Relaxed structures from a DFT study of a free-standing (001) film of 6 cation layers cut from β (C2/m) Ga2O3; indexed on a 12.2 × 3.0 × 5.8 Å cell, 2×1 cell, with 1 × (3 O replaced by 2 N) on each face per 37 Å² cell

They can include metastable forms, forms that only their symmetry keeps from distorting, and reference structures, such as a clean host or a free molecule. Many lattices were held, and may come from another functional. Learned potentials proposed many of the starting structures, and made any amorphous part.

A film (24 Ga, 4 N and 30 O atoms), relaxed in r2SCAN+rVV10:
58
Lattice="6.0842 0 0 1.521 6.1232 0 0 0 30.9" pbc="T T F"
O 3.085 1.851 7.014
N 0.048 0.053 7.747
Ga 4.469 0.932 7.771
Ga 1.74 0.94 7.883
O 4.656 5.651 8.086
Ga 4.545 4.14 9.068
Ga 1.595 5.025 9.184
O 4.714 2.25 9.264
O 1.554 1.966 9.472
N 3.016 4.263 10.142
O 6.155 4.317 10.125
Ga 6.149 2.247 10.67
Ga 2.971 2.372 10.739
O 6.078 0.302 11.013
O 3.088 0.448 11.178
Ga 3.111 5.55 11.522
Ga 6.069 5.565 11.574
O 4.607 2.656 11.879
O 1.472 2.655 11.982
O 6.087 5.049 13.302
O 3.055 5.106 13.291
Ga 1.515 2.203 13.746
Ga 4.572 2.246 13.672
O 3.062 1.242 14.05
O 6.067 1.215 14.041
Ga 1.531 5.451 14.452
Ga 4.568 5.471 14.464
O 1.529 3.528 15.077
O 4.567 3.526 15.059
O 3.049 5.596 15.839
O 6.088 5.594 15.822
Ga 3.049 3.65 16.434
Ga 6.087 3.672 16.447
O 3.033 1.757 16.85
O 6.113 1.784 16.858
Ga 1.523 0.751 17.228
Ga 4.58 0.796 17.153
O 4.562 4.016 17.608
O 1.53 4.073 17.597
O 4.627 0.342 18.916
O 1.49 0.34 19.02
Ga 1.551 3.558 19.324
Ga 4.508 3.57 19.376
O 3.01 2.549 19.719
O 6.104 2.695 19.885
Ga 3.127 0.624 20.159
Ga 6.034 0.75 20.23
O 1.465 4.802 20.776
N 4.604 4.856 20.757
O 4.544 1.032 21.426
O 1.385 0.745 21.636
Ga 6.024 4.09 21.713
Ga 3.076 4.978 21.832
O 2.965 3.467 22.814
Ga 4.361 2.053 23.018
Ga 1.632 2.062 23.129
N 6.052 2.941 23.153
O 3.015 1.142 23.886

A film (24 Ga, 4 N and 30 O atoms), relaxed in r2SCAN+rVV10:
58
Lattice="6.0842 0 0 1.521 6.1232 0 0 0 30.5" pbc="T T F"
O 4.546 2.751 6.995
N 7.506 5.818 7.583
Ga 4.599 1.002 7.697
O 4.601 5.923 7.742
Ga 1.451 0.58 7.972
Ga 4.509 3.949 8.392
Ga 1.489 4.241 8.638
O 1.394 2.21 8.832
O 4.588 1.885 9.362
N 3.072 4.149 9.671
O 6.001 4.206 9.723
Ga 6.06 2.235 10.507
Ga 3.099 2.338 10.512
O 6.122 0.311 10.811
O 2.975 0.405 10.814
Ga 3.063 5.397 11.105
Ga 6.041 5.573 11.086
O 1.5 2.66 11.588
O 4.593 2.719 11.722
O 3.039 5.01 12.903
O 6.07 5.069 12.859
Ga 1.511 2.185 13.381
Ga 4.561 2.173 13.453
O 3.025 1.193 13.694
O 6.089 1.183 13.708
Ga 1.513 5.406 14.036
Ga 4.554 5.413 14.046
O 1.505 3.51 14.701
O 4.562 3.51 14.742
O 6.075 5.579 15.428
O 3.035 5.57 15.457
Ga 3.034 3.659 16.089
Ga 6.072 3.671 16.097
O 3.022 1.753 16.475
O 6.095 1.776 16.495
Ga 1.51 0.736 16.837
Ga 4.564 0.775 16.773
O 1.513 4.068 17.236
O 4.549 4.023 17.26
O 4.608 0.326 18.539
O 1.475 0.332 18.638
Ga 1.533 3.54 18.962
Ga 4.492 3.558 19.02
O 2.994 2.535 19.352
O 6.087 2.68 19.516
Ga 3.109 0.61 19.781
Ga 6.017 0.736 19.849
O 1.448 4.791 20.406
N 4.586 4.847 20.395
O 4.527 1.017 21.05
O 1.364 0.736 21.259
Ga 6.008 4.091 21.353
Ga 3.057 4.972 21.466
O 2.944 3.456 22.443
Ga 4.339 2.041 22.64
Ga 1.61 2.051 22.753
N 6.031 2.93 22.783
O 2.994 1.127 23.505

A film (24 Ga, 4 N and 30 O atoms), relaxed in r2SCAN+rVV10:
58
Lattice="6.0842 0 0 1.521 6.1232 0 0 0 30.6" pbc="T T F"
O 1.763 2.766 7.014
O 1.658 5.931 7.628
Ga 1.566 1.04 7.712
O 4.452 5.82 7.706
Ga 4.59 0.327 8.403
Ga 1.565 3.988 8.371
Ga 4.538 4.017 8.682
N 4.557 2.096 9.117
O 1.487 1.926 9.385
N 6.16 4.633 9.41
O 2.98 4.235 9.75
Ga 6.051 2.136 10.538
Ga 3.036 2.202 10.527
O 3.068 0.29 10.938
O 6.057 0.307 11.015
Ga 6.094 5.332 11.201
Ga 3.038 5.478 11.207
O 1.486 2.75 11.705
O 4.563 2.751 11.69
O 3.04 5.019 12.984
O 6.075 4.994 12.996
Ga 1.506 2.221 13.468
Ga 4.556 2.218 13.461
O 3.033 1.215 13.733
O 6.072 1.213 13.773
Ga 1.518 5.43 14.134
Ga 4.556 5.437 14.137
O 1.52 3.522 14.808
O 4.557 3.514 14.806
O 3.043 5.591 15.532
O 6.079 5.593 15.513
Ga 3.042 3.66 16.164
Ga 6.081 3.677 16.172
O 3.03 1.756 16.554
O 6.107 1.785 16.581
Ga 1.52 0.745 16.925
Ga 4.575 0.786 16.857
O 4.558 4.029 17.332
O 1.524 4.084 17.318
O 4.623 0.332 18.621
O 1.49 0.332 18.722
Ga 1.55 3.553 19.041
Ga 4.508 3.563 19.095
O 3.008 2.541 19.424
O 6.105 2.687 19.596
Ga 3.124 0.615 19.865
Ga 6.033 0.742 19.931
O 1.463 4.794 20.493
N 4.605 4.849 20.475
O 4.544 1.028 21.128
O 1.385 0.737 21.338
Ga 6.022 4.084 21.432
Ga 3.075 4.971 21.547
O 2.965 3.454 22.523
Ga 4.36 2.041 22.725
Ga 1.631 2.05 22.833
N 6.051 2.928 22.867
O 3.013 1.124 23.586
